Relaxed structures from a DFT study of these cases:
- MoO2Cl2 adsorbed on a full inhibitor layer of butylphosphonic acid (bound by BuPO3H2 → PC4H10O3* + ½ H2; 5.7 per nm²) on bare Ru(0001)
- the reaction MoO2Cl2 → MoO2Cl* + Cl* at a full inhibitor layer of butylphosphonic acid (bound by BuPO3H2 → PC4H10O3* + ½ H2; 5.7 per nm²) on bare Ru(0001)
- the reaction [C4H10O3P]H* + MoO2Cl2 → [C4H10O3P]MoOCl2(OH)* at a full inhibitor layer of butylphosphonic acid (bound by BuPO3H2 → PC4H10O3* + ½ H2; 5.7 per nm²) on bare Ru(0001)
- the reaction MoO2Cl2 → MoOCl2* + O* at a full inhibitor layer of butylphosphonic acid (bound by BuPO3H2 → PC4H10O3* + ½ H2; 5.7 per nm²) on bare Ru(0001)
- MoO2Cl2 adsorbed on a full inhibitor layer of butylphosphonic acid (bound by BuPO3H2 → PC4H10O3* + ½ H2; 5.7 per nm²), less one molecule per cell, on bare Ru(0001)
- the reaction MoO2Cl2 → MoO2Cl* + Cl* at a full inhibitor layer of butylphosphonic acid (bound by BuPO3H2 → PC4H10O3* + ½ H2; 5.7 per nm²), less one molecule per cell, on bare Ru(0001)

They can include metastable forms and reference structures, such as a clean host or a free molecule. Learned potentials proposed many of the starting structures, and made any amorphous part.

A slab (C36H90O27P9Ru100), relaxed in r2SCAN+rVV10 with the first 50 atoms held:
262
Lattice="13.485 0 0 -6.7425 11.6784 0 0 0 30" pbc="T T F"
Ru 0 1.557 6
Ru 2.697 1.557 6
Ru 5.394 1.557 6
Ru 8.091 1.557 6
Ru 10.788 1.557 6
Ru -1.349 3.893 6
Ru 1.348 3.893 6
Ru 4.045 3.893 6
Ru 6.742 3.893 6
Ru 9.439 3.893 6
Ru -2.697 6.229 6
Ru 0 6.229 6
Ru 2.697 6.229 6
Ru 5.394 6.229 6
Ru 8.091 6.229 6
Ru -4.046 8.564 6
Ru -1.349 8.564 6
Ru 1.348 8.564 6
Ru 4.045 8.564 6
Ru 6.742 8.564 6
Ru -5.394 10.9 6
Ru -2.697 10.9 6
Ru 0 10.9 6
Ru 2.697 10.9 6
Ru 5.394 10.9 6
Ru 1.348 0.779 8.126
Ru 4.045 0.779 8.126
Ru 6.742 0.779 8.126
Ru 9.439 0.779 8.126
Ru 12.136 0.779 8.126
Ru 0 3.114 8.126
Ru 2.697 3.114 8.126
Ru 5.394 3.114 8.126
Ru 8.091 3.114 8.126
Ru 10.788 3.114 8.126
Ru -1.349 5.45 8.126
Ru 1.348 5.45 8.126
Ru 4.045 5.45 8.126
Ru 6.742 5.45 8.126
Ru 9.439 5.45 8.126
Ru -2.697 7.786 8.126
Ru 0 7.786 8.126
Ru 2.697 7.786 8.126
Ru 5.394 7.786 8.126
Ru 8.091 7.786 8.126
Ru -4.046 10.121 8.126
Ru -1.349 10.121 8.126
Ru 1.348 10.121 8.126
Ru 4.045 10.121 8.126
Ru 6.742 10.121 8.126
Ru 5.394 1.552 10.237
Ru 10.784 1.551 10.249
Ru 6.751 3.899 10.245
Ru 1.355 8.561 10.246
Ru 0.003 10.897 10.247
Ru 0 1.555 10.251
Ru 2.699 1.557 10.255
Ru 8.096 1.559 10.252
Ru -1.349 3.894 10.256
Ru 1.347 3.898 10.259
Ru 4.036 3.905 10.251
Ru 9.438 3.896 10.26
Ru -2.703 6.234 10.263
Ru 0.005 6.231 10.261
Ru 2.687 6.229 10.264
Ru 5.388 6.231 10.272
Ru 8.09 6.233 10.261
Ru -4.05 8.561 10.259
Ru -1.343 8.569 10.261
Ru 4.045 8.553 10.265
Ru 6.741 8.566 10.27
Ru -5.404 10.893 10.266
Ru -2.691 10.896 10.261
Ru 2.703 10.893 10.257
Ru 5.396 10.887 10.262
Ru 5.391 3.111 12.242
Ru 9.437 0.749 12.286
Ru 1.357 0.773 12.296
Ru 4.061 0.783 12.281
Ru 6.737 0.778 12.271
Ru 12.13 0.773 12.272
Ru -0.01 3.1 12.28
Ru 2.696 3.122 12.278
Ru 8.095 3.1 12.29
Ru 10.8 3.107 12.282
Ru 6.735 5.435 12.283
Ru -1.357 5.465 12.28
Ru 1.332 5.455 12.321
Ru 4.026 5.486 12.332
Ru 9.437 5.456 12.304
Ru -2.683 7.804 12.288
Ru 0.029 7.788 12.294
Ru 2.697 7.794 12.277
Ru 5.376 7.778 12.298
Ru 8.087 7.787 12.311
Ru -4.045 10.128 12.284
Ru -1.303 10.142 12.308
Ru 1.374 10.096 12.26
Ru 4.016 10.079 12.327
Ru 6.735 10.111 12.338
O 12.106 0.706 14.305
O 6.645 5.22 14.345
O 9.285 0.621 14.401
O 1.487 0.722 14.435
O 4.032 0.803 14.398
O 8.088 2.918 14.387
O 2.673 3.178 14.397
O 5.307 3.154 14.409
O 10.893 3.18 14.373
O 9.562 5.38 14.443
O -0.008 7.792 14.395
O 8.218 7.839 14.371
O -3.951 10.247 14.399
O 6.763 0.823 14.517
O 1.069 5.216 14.519
O -2.525 8.163 14.495
O 4.095 10.139 14.473
O 6.595 10.179 14.466
O 0.139 2.956 14.582
O 4.121 5.44 14.592
O -1.482 5.493 14.568
H -3.194 8.93 14.587
O -0.996 10.155 14.605
H 0.279 1.974 14.678
H 4.551 2.562 14.653
H -0.5 5.32 14.742
H -0.219 11.555 14.75
P 2.789 0.039 14.873
P 8.174 1.505 14.911
P 10.744 4.567 14.943
P 5.349 10.964 14.883
P 1.442 3.817 14.975
P 5.383 4.676 14.962
P -1.068 8.683 14.982
H 2.93 9.793 15.421
H 3.232 6.458 15.496
O 5.959 7.57 15.469
H 8.454 5.754 15.587
P 7.496 7.615 15.655
O 2.288 9.415 16.135
O 2.626 6.878 16.176
H 5.341 8.025 16.162
O 8.006 6.273 16.319
H 12.213 1.702 16.38
H 7.626 9.775 16.57
C 8.25 1.627 16.699
H 9.556 3.874 16.734
C 10.557 4.32 16.716
C 5.631 4.367 16.729
C 5.219 11.274 16.674
C -3.911 11.643 16.679
C 1.617 3.745 16.755
H 6.721 4.305 16.794
C -1.142 8.326 16.752
H 9.309 1.755 16.937
H 7.747 2.566 16.948
H 5.247 3.36 16.925
H 2.642 4.081 16.944
H -0.376 7.558 16.902
H -2.097 7.809 16.865
P 2.952 8.22 16.895
H -4.447 8.786 16.918
C 7.942 8.794 16.92
H -3.533 10.655 16.943
H 4.142 11.234 16.875
H 6.721 0.152 16.993
H 3.533 1.998 16.953
H 1.577 2.684 17.018
H 11.235 3.507 16.988
H -4.957 11.646 16.998
H 0.11 0.941 17.139
C 12.499 0.956 17.125
O 4.409 8.456 17.152
H 5.65 10.447 17.236
H 0.665 5.585 17.322
H -3.451 6.303 17.39
C 7.631 0.49 17.496
H 4.668 0.783 17.472
C 3.602 1.03 17.453
H -0.368 4.165 17.471
H 5.272 6.371 17.463
H 1.567 11.312 17.503
C 0.65 4.533 17.624
H -1.645 10.275 17.556
C 5.127 5.342 17.783
C -2.89 5.439 17.751
C -1.04 9.403 17.823
H 4.045 5.226 17.916
H -1.863 5.763 17.934
H -0.012 9.761 17.903
H 1.053 7.87 18.325
H 6.327 8.524 18.329
C 7.42 8.476 18.32
H 10.881 1.485 18.417
C 11.968 1.387 18.492
C 2.126 8.007 18.471
H 7.687 7.449 18.588
H -1.139 2.392 18.72
H 1.983 1.385 18.804
H 6.568 1.765 18.836
H 8.938 4.612 18.814
H 2.517 7.047 18.829
C 7.27 0.927 18.911
C 3.049 1.134 18.873
C 9.956 4.946 19.048
H 6.881 5.435 18.999
H -2.549 8.471 19.013
H -5.736 10.464 19.046
C 1.034 4.393 19.095
C 5.831 5.151 19.122
H 2.052 4.779 19.228
C -1.523 8.827 19.152
H 3.078 0.143 19.34
H 8.951 2.23 19.347
H 3.797 3.125 19.271
H 1.085 3.329 19.348
H 1.872 10.005 19.251
H 6.729 0.119 19.409
H 5.832 4.093 19.407
H 10.489 4.053 19.397
H -0.94 7.927 19.378
H -4.417 9.369 19.38
C 7.974 9.441 19.36
H 5.234 11.115 19.449
C 2.416 9.089 19.506
H 3.482 9.343 19.477
C 12.301 0.46 19.651
H -0.108 0.433 19.842
H 9.201 0.554 19.837
C 8.457 1.352 19.764
C 3.753 2.148 19.758
H 0.018 6.159 19.83
H 9.36 6.875 19.832
H 5.133 7.037 19.923
H 4.776 1.84 19.978
H -0.916 4.672 19.994
C 0.09 5.093 20.056
H -2.027 10.692 20.141
C 5.189 5.986 20.221
C 9.902 5.984 20.158
C -1.467 9.775 20.339
H 4.169 5.644 20.422
H -2.583 6.301 20.46
H 11.812 0.789 20.571
H -0.44 10.059 20.575
H 3.233 2.278 20.71
H 8.141 1.608 20.779
C 7.418 9.193 20.754
H 6.33 9.295 20.764
H 0.994 8.319 20.926
C 2.04 8.647 20.915
H 9.394 5.591 21.041
H 0.43 4.998 21.089
H 7.654 8.182 21.096
H 5.748 5.931 21.157
H 2.636 7.766 21.181
H -1.892 9.309 21.231
H -5.66 9.897 21.482
H 1.65 10.629 21.704
C 2.248 9.746 21.947
H 3.295 10.059 21.977
H 1.964 9.417 22.948

A slab (C36Cl2H90MoO29P9Ru100), relaxed in r2SCAN+rVV10 with the first 50 atoms held:
267
Lattice="13.485 0 0 -6.7425 11.6784 0 0 0 32.5" pbc="T T F"
Ru 0 1.557 6
Ru 2.697 1.557 6
Ru 5.394 1.557 6
Ru 8.091 1.557 6
Ru 10.788 1.557 6
Ru -1.349 3.893 6
Ru 1.348 3.893 6
Ru 4.045 3.893 6
Ru 6.742 3.893 6
Ru 9.439 3.893 6
Ru -2.697 6.229 6
Ru 0 6.229 6
Ru 2.697 6.229 6
Ru 5.394 6.229 6
Ru 8.091 6.229 6
Ru -4.046 8.564 6
Ru -1.349 8.564 6
Ru 1.348 8.564 6
Ru 4.045 8.564 6
Ru 6.742 8.564 6
Ru -5.394 10.9 6
Ru -2.697 10.9 6
Ru 0 10.9 6
Ru 2.697 10.9 6
Ru 5.394 10.9 6
Ru 1.348 0.779 8.126
Ru 4.045 0.779 8.126
Ru 6.742 0.779 8.126
Ru 9.439 0.779 8.126
Ru 12.136 0.779 8.126
Ru 0 3.114 8.126
Ru 2.697 3.114 8.126
Ru 5.394 3.114 8.126
Ru 8.091 3.114 8.126
Ru 10.788 3.114 8.126
Ru -1.349 5.45 8.126
Ru 1.348 5.45 8.126
Ru 4.045 5.45 8.126
Ru 6.742 5.45 8.126
Ru 9.439 5.45 8.126
Ru -2.697 7.786 8.126
Ru 0 7.786 8.126
Ru 2.697 7.786 8.126
Ru 5.394 7.786 8.126
Ru 8.091 7.786 8.126
Ru -4.046 10.121 8.126
Ru -1.349 10.121 8.126
Ru 1.348 10.121 8.126
Ru 4.045 10.121 8.126
Ru 6.742 10.121 8.126
Ru 2.699 1.561 10.242
Ru 4.053 3.885 10.246
Ru 2.681 6.229 10.224
Ru 5.421 6.222 10.235
Ru -1.349 8.568 10.249
Ru 1.335 8.566 10.233
Ru 4.046 8.577 10.233
Ru 10.785 1.547 10.255
Ru -0.001 1.562 10.261
Ru 5.405 1.567 10.256
Ru 8.094 1.554 10.274
Ru -1.348 3.882 10.263
Ru 1.346 3.898 10.257
Ru 6.754 3.897 10.282
Ru 9.429 3.89 10.276
Ru -2.708 6.217 10.26
Ru -0.002 6.224 10.252
Ru 8.089 6.23 10.288
Ru -4.055 8.562 10.258
Ru 6.762 8.574 10.256
Ru -5.394 10.901 10.262
Ru -2.697 10.897 10.252
Ru -0.002 10.902 10.263
Ru 2.701 10.889 10.262
Ru 5.403 10.9 10.264
Ru 4.043 5.495 12.225
Ru 2.72 7.785 12.249
Ru 5.385 7.776 12.235
Ru 9.441 0.737 12.306
Ru 1.367 0.8 12.285
Ru 4.061 0.796 12.254
Ru 6.724 0.78 12.3
Ru 12.137 0.792 12.289
Ru 0.019 3.116 12.313
Ru 2.708 3.124 12.27
Ru 5.393 3.136 12.313
Ru 8.089 3.077 12.333
Ru 10.783 3.083 12.281
Ru -1.355 5.439 12.285
Ru 6.729 5.441 12.347
Ru 9.433 5.437 12.33
Ru 1.36 5.468 12.302
Ru -2.707 7.768 12.258
Ru -0.015 7.765 12.275
Ru 8.073 7.799 12.338
Ru -4.042 10.129 12.291
Ru -1.362 10.124 12.302
Ru 1.319 10.093 12.303
Ru 4.078 10.102 12.317
Ru 6.756 10.127 12.314
Cl 4.068 7.064 14.059
O 4.09 0.822 14.311
O 10.784 3.053 14.342
O -0.223 7.729 14.328
O 1.043 10.038 14.265
O 12.097 0.761 14.37
O 2.7 3.166 14.367
O 1.508 5.427 14.402
O 6.528 5.414 14.441
O -2.687 7.838 14.427
O -3.954 10.243 14.41
O 9.281 0.495 14.524
O 8.09 2.79 14.47
O 0.175 3.322 14.485
O -1.421 5.21 14.523
O 9.56 5.298 14.527
O 8.15 7.946 14.46
O -1.385 10.031 14.529
O 4.336 10.082 14.54
O 6.782 10.367 14.519
O 1.577 0.693 14.574
O 5.206 3.324 14.554
H -0.676 4.456 14.563
H -3.552 8.286 14.612
H -5.825 11.587 14.612
O 6.742 0.765 14.7
H 4.212 3.164 14.664
H -0.182 11.482 14.84
P 1.52 3.993 14.912
P -1.32 8.57 14.925
P -3.751 11.664 14.907
P 10.734 4.432 14.957
P 5.499 11.066 14.976
P 8.163 1.416 15.074
Mo 2.486 10.028 15.266
P 5.665 4.628 15.415
H 8.703 5.893 15.619
P 7.679 7.735 15.87
O 4.428 5.208 16.041
O 6.144 7.754 16.01
Cl 2.144 7.877 16.12
O 8.299 6.399 16.402
H 7.701 4.12 16.478
H -0.45 1.517 16.641
C 1.691 3.859 16.696
C 10.889 4.1 16.721
H -0.832 7.281 16.732
C -1.364 8.237 16.687
H -4.145 9.16 16.704
C 5.393 11.236 16.75
C -3.501 11.653 16.682
H -1.661 3.524 16.753
C 6.663 4.049 16.785
H 9.488 1.133 16.947
C 8.477 1.532 16.86
H 1.463 2.808 16.911
H 6.41 2.993 16.892
H 10.114 3.362 16.918
H 2.762 4.001 16.855
H -2.407 8.01 16.935
H 5.727 7.96 16.928
H 7.746 9.836 16.943
O 2.342 10.618 16.859
H -2.929 10.744 16.876
H 4.341 11.459 16.943
H 4.998 1.171 16.982
H 3.523 2.104 16.981
C 8.332 8.922 17.041
H 8.548 2.598 17.051
H 5.566 10.269 17.227
H -4.47 11.506 17.159
C 3.958 1.162 17.317
H 4.049 5.91 17.326
C 12.972 0.688 17.354
H 0.512 0.348 17.533
H -0.134 4.673 17.539
H 1.205 5.809 17.463
H 0.254 9.411 17.521
C 0.945 4.767 17.665
H -1.793 5.852 17.708
C -0.786 9.164 17.746
H 0.436 11.656 17.686
C -2.62 5.152 17.823
H 9.95 5.742 17.752
H -1.333 10.112 17.786
C 7.608 0.937 17.97
H 6.436 5.845 17.975
C 6.429 4.762 18.113
H 2.343 8.636 18.122
H 6.772 1.607 18.169
O 3.681 6.198 18.249
O 5.126 8.31 18.214
H 11.389 1.618 18.451
H 5.442 4.506 18.496
C 8.365 8.438 18.494
H 8.977 7.533 18.561
C 12.365 1.17 18.669
C 3.86 1.052 18.84
H 8.452 4.776 18.768
H 7.357 8.166 18.82
P 4.017 7.569 18.894
H -0.28 7.528 19.01
O 2.692 8.43 19.016
H 2.803 0.925 19.107
H -0.5 1.974 19.073
H 7.611 3.294 19.147
H 2.438 4.334 19.113
C 1.351 4.4 19.093
C 7.499 4.381 19.125
C -0.882 8.438 19.083
H -3.548 9.777 19.102
H 4.36 0.13 19.163
C 8.448 0.774 19.246
C -2.524 4.489 19.198
H -1.918 8.106 19.218
H 2.254 11.509 19.175
H 9.211 1.562 19.273
H 3.918 3.158 19.322
H 0.977 3.396 19.33
H 10.239 3.666 19.252
H -1.54 4.024 19.306
H -5.159 10.412 19.342
H 5.485 2.371 19.427
C -4.557 9.501 19.429
H 4.805 10.951 19.353
C 4.421 2.235 19.609
C 12.192 0.076 19.713
H 1.344 6.374 19.971
H 6.412 11.307 19.978
C 0.923 5.386 20.167
H -0.16 5.492 20.219
H 0.57 9.618 20.173
C -2.778 5.453 20.348
H 9.716 5.903 20.266
C -0.448 9.242 20.293
H -2.052 6.266 20.358
H 6.75 0.215 20.483
C 7.644 0.835 20.539
C 7.228 4.879 20.536
H -1.114 10.093 20.456
H 11.749 0.473 20.63
H 7.234 5.972 20.576
H 5.172 6.517 20.641
C 4.374 7.262 20.617
H 4.288 2.102 20.686
H 7.32 1.854 20.759
H 5.612 9.011 20.798
H 6.254 4.53 20.892
C -4.516 9.047 20.881
H -3.858 8.184 21.004
H 3.492 6.807 21.076
H 7.985 4.523 21.239
H 1.267 5.061 21.153
H -0.472 8.63 21.198
H 7.974 8.754 21.227
H -2.721 4.945 21.313
H 8.237 0.486 21.387
C 4.8 8.531 21.355
H 3.972 9.248 21.36
H -4.153 9.839 21.54
H 6.089 7.549 22.765
C 5.258 8.264 22.783
H 6.507 10.027 22.952
H 4.45 7.78 23.342
C 5.689 9.541 23.49
H 4.862 10.254 23.543
H 6.028 9.346 24.508

A slab (C36Cl2H90MoO29P9Ru100), relaxed in r2SCAN+rVV10 with the first 50 atoms held:
267
Lattice="13.485 0 0 -6.7425 11.6784 0 0 0 32.5" pbc="T T F"
Ru 0 1.557 6
Ru 2.697 1.557 6
Ru 5.394 1.557 6
Ru 8.091 1.557 6
Ru 10.788 1.557 6
Ru -1.349 3.893 6
Ru 1.348 3.893 6
Ru 4.045 3.893 6
Ru 6.742 3.893 6
Ru 9.439 3.893 6
Ru -2.697 6.229 6
Ru 0 6.229 6
Ru 2.697 6.229 6
Ru 5.394 6.229 6
Ru 8.091 6.229 6
Ru -4.046 8.564 6
Ru -1.349 8.564 6
Ru 1.348 8.564 6
Ru 4.045 8.564 6
Ru 6.742 8.564 6
Ru -5.394 10.9 6
Ru -2.697 10.9 6
Ru 0 10.9 6
Ru 2.697 10.9 6
Ru 5.394 10.9 6
Ru 1.348 0.779 8.126
Ru 4.045 0.779 8.126
Ru 6.742 0.779 8.126
Ru 9.439 0.779 8.126
Ru 12.136 0.779 8.126
Ru 0 3.114 8.126
Ru 2.697 3.114 8.126
Ru 5.394 3.114 8.126
Ru 8.091 3.114 8.126
Ru 10.788 3.114 8.126
Ru -1.349 5.45 8.126
Ru 1.348 5.45 8.126
Ru 4.045 5.45 8.126
Ru 6.742 5.45 8.126
Ru 9.439 5.45 8.126
Ru -2.697 7.786 8.126
Ru 0 7.786 8.126
Ru 2.697 7.786 8.126
Ru 5.394 7.786 8.126
Ru 8.091 7.786 8.126
Ru -4.046 10.121 8.126
Ru -1.349 10.121 8.126
Ru 1.348 10.121 8.126
Ru 4.045 10.121 8.126
Ru 6.742 10.121 8.126
Ru 0.001 1.559 10.249
Ru 2.703 1.562 10.248
Ru 4.052 3.887 10.247
Ru 2.678 6.225 10.231
Ru 5.413 6.218 10.24
Ru 1.332 8.575 10.236
Ru 4.044 8.576 10.23
Ru 6.759 8.563 10.247
Ru 10.782 1.549 10.255
Ru 5.405 1.559 10.255
Ru 8.097 1.555 10.277
Ru -1.353 3.889 10.255
Ru 1.349 3.898 10.256
Ru 6.756 3.896 10.278
Ru 9.434 3.89 10.276
Ru -2.712 6.227 10.263
Ru -0.001 6.23 10.25
Ru 8.086 6.223 10.285
Ru -4.052 8.56 10.258
Ru -1.352 8.571 10.257
Ru -5.393 10.901 10.252
Ru -2.693 10.9 10.257
Ru 0.007 10.901 10.274
Ru 2.699 10.892 10.273
Ru 5.4 10.895 10.254
Ru 4.027 5.487 12.237
Ru 2.703 7.788 12.233
Ru 5.375 7.775 12.235
Ru 9.454 0.747 12.32
Ru 1.365 0.787 12.285
Ru 4.059 0.793 12.273
Ru 6.737 0.781 12.304
Ru 12.151 0.776 12.271
Ru 0.004 3.111 12.282
Ru 2.707 3.138 12.274
Ru 5.399 3.123 12.296
Ru 8.101 3.085 12.332
Ru 10.806 3.093 12.285
Ru 6.714 5.43 12.349
Ru 9.437 5.438 12.33
Ru -1.359 5.459 12.269
Ru 1.327 5.453 12.309
Ru -2.708 7.791 12.28
Ru -0.01 7.78 12.276
Ru 8.076 7.78 12.322
Ru -4.045 10.138 12.285
Ru -1.346 10.14 12.312
Ru 1.346 10.098 12.335
Ru 4.081 10.106 12.318
Ru 6.764 10.105 12.286
Cl 3.987 7.085 14.075
O 12.244 0.708 14.328
O 4.033 0.821 14.349
O -0.164 7.775 14.333
O 1.202 10.016 14.347
O 1.495 0.774 14.411
O 10.942 3.129 14.355
O 2.703 3.241 14.356
O 6.404 5.345 14.445
O 8.105 7.812 14.395
O 6.795 10.143 14.375
O -3.984 10.284 14.394
O 8.142 2.826 14.455
O 5.367 3.128 14.494
O 1.13 5.295 14.506
O 9.618 5.298 14.501
O -1.434 5.452 14.5
O -2.667 8.062 14.474
O 9.325 0.553 14.578
O 6.777 0.773 14.635
O 0.189 3.04 14.574
H -3.339 8.808 14.569
O -1.275 10.123 14.55
O 4.37 10.142 14.552
H 0.337 2.064 14.686
H 4.662 2.485 14.743
H -0.446 5.359 14.711
H -0.208 11.503 14.821
P 2.79 0.075 14.862
P -1.222 8.657 14.949
P 5.68 11 14.921
P 1.508 3.899 14.992
P 10.836 4.506 14.962
P 8.165 1.457 15.077
P 5.513 4.51 15.369
Mo 2.608 10.152 15.406
H 5.578 7.265 15.536
H 8.679 5.776 15.577
O 4.199 5.038 15.802
P 7.699 7.627 15.816
O 6.163 7.775 16.126
O 8.217 6.253 16.346
Cl 2.354 8.009 16.385
H 11.168 1.208 16.537
C 2.879 0.119 16.662
H 7.447 4.17 16.695
C 10.914 4.214 16.733
C -1.222 8.284 16.706
H -5.451 9.768 16.667
C 5.757 11.214 16.7
H -0.669 1.662 16.781
H -1.661 3.613 16.842
C 1.681 3.825 16.771
H -0.476 7.488 16.791
H -4.018 8.774 16.827
C 8.361 1.639 16.865
H 3.603 2.148 16.9
H 10.102 3.497 16.88
H 2.756 3.986 16.891
C 6.381 4.106 16.886
H -2.192 7.802 16.859
H 1.862 0.278 17.037
H 4.842 0.92 16.982
H 9.385 1.306 17.026
H 8.354 2.714 17.016
C 8.383 8.786 16.971
H -3.565 10.806 17.002
O 2.58 10.803 17.001
H 6.785 11.03 17.012
C 12.056 0.943 17.111
H 1.449 2.802 17.088
H 6.127 3.071 17.121
H 1.025 5.839 17.152
H 5.17 10.444 17.206
C 3.816 1.149 17.284
C 0.951 4.856 17.627
H -0.11 4.612 17.714
H 9.966 5.921 17.663
H -1.542 10.221 17.663
C -2.647 5.284 17.82
H -1.766 5.925 17.782
H 6.019 6.059 17.753
C -0.996 9.287 17.831
H 0.573 11.632 17.772
H 0.067 9.537 17.899
C 7.499 1.01 17.96
H 6.526 1.497 18.015
C 5.994 5.012 18.055
H 3.618 7.355 18.135
H 4.958 4.815 18.338
C 8.019 8.469 18.423
H 6.94 8.319 18.509
H 2.536 10.045 18.502
C 11.805 1.1 18.607
H 8.504 7.533 18.719
C 3.669 1.121 18.807
H 11.118 1.936 18.761
H 2.644 5.143 18.902
H 11.312 0.202 18.984
C 1.581 4.915 19.017
H 7.929 5.106 18.956
H -2.539 8.414 19.036
H 2.606 1.025 19.053
H 0.092 2.26 19.072
O 3.79 7.355 19.097
H -0.996 7.615 19.144
C -1.462 8.602 19.116
H -5.647 10.479 19.101
H 4.144 0.212 19.193
H 9.183 0.654 19.23
H 3.689 3.243 19.2
H 9.952 3.873 19.17
C 10.749 4.623 19.197
H -4.016 9.852 19.24
H 0.287 0.521 19.318
C 8.235 1.193 19.288
H 5.277 2.503 19.3
C 6.913 4.824 19.254
O 5.077 9.582 19.268
C -0.415 1.351 19.412
H 8.495 2.252 19.392
H -1.81 4.068 19.394
C -5.072 9.591 19.373
O 2.509 9.557 19.365
C 4.221 2.346 19.515
H 6.96 3.765 19.532
H 1.522 3.924 19.482
H 1.055 6.953 19.51
P 3.881 8.827 19.693
C 0.952 5.95 19.932
H -0.109 5.746 20.093
H 9.543 6.138 20.174
H 6.43 6.707 20.207
C -3.011 5.591 20.339
C -1.151 9.32 20.414
H -1.56 10.333 20.431
C 7.472 0.728 20.515
H -0.633 1.469 20.476
C 6.472 5.646 20.458
H -2.214 6.326 20.453
H 0.575 11.33 20.482
H 6.496 1.209 20.599
H 4.115 2.259 20.599
H -0.071 9.388 20.563
H 5.47 5.349 20.78
C 8.142 9.245 20.829
H 1.441 5.953 20.908
H 7.079 9.039 20.972
H -4.778 8.36 21.137
H 10.379 5.055 21.286
H 7.152 5.522 21.304
H -1.574 8.78 21.265
H 8.032 0.953 21.425
C 3.786 8.521 21.451
H -5.065 10.067 21.492
H 4.587 7.81 21.673
H 2.837 8.025 21.674
H 4.865 10.316 21.941
H 3.12 10.485 22.013
C 3.946 9.811 22.258
H 5.212 7.77 23.815
C 3.989 9.576 23.766
H 6.131 9.272 23.897
H 3.074 9.064 24.081
C 5.209 8.783 24.222
H 3.984 10.548 24.269
H 5.24 8.697 25.309
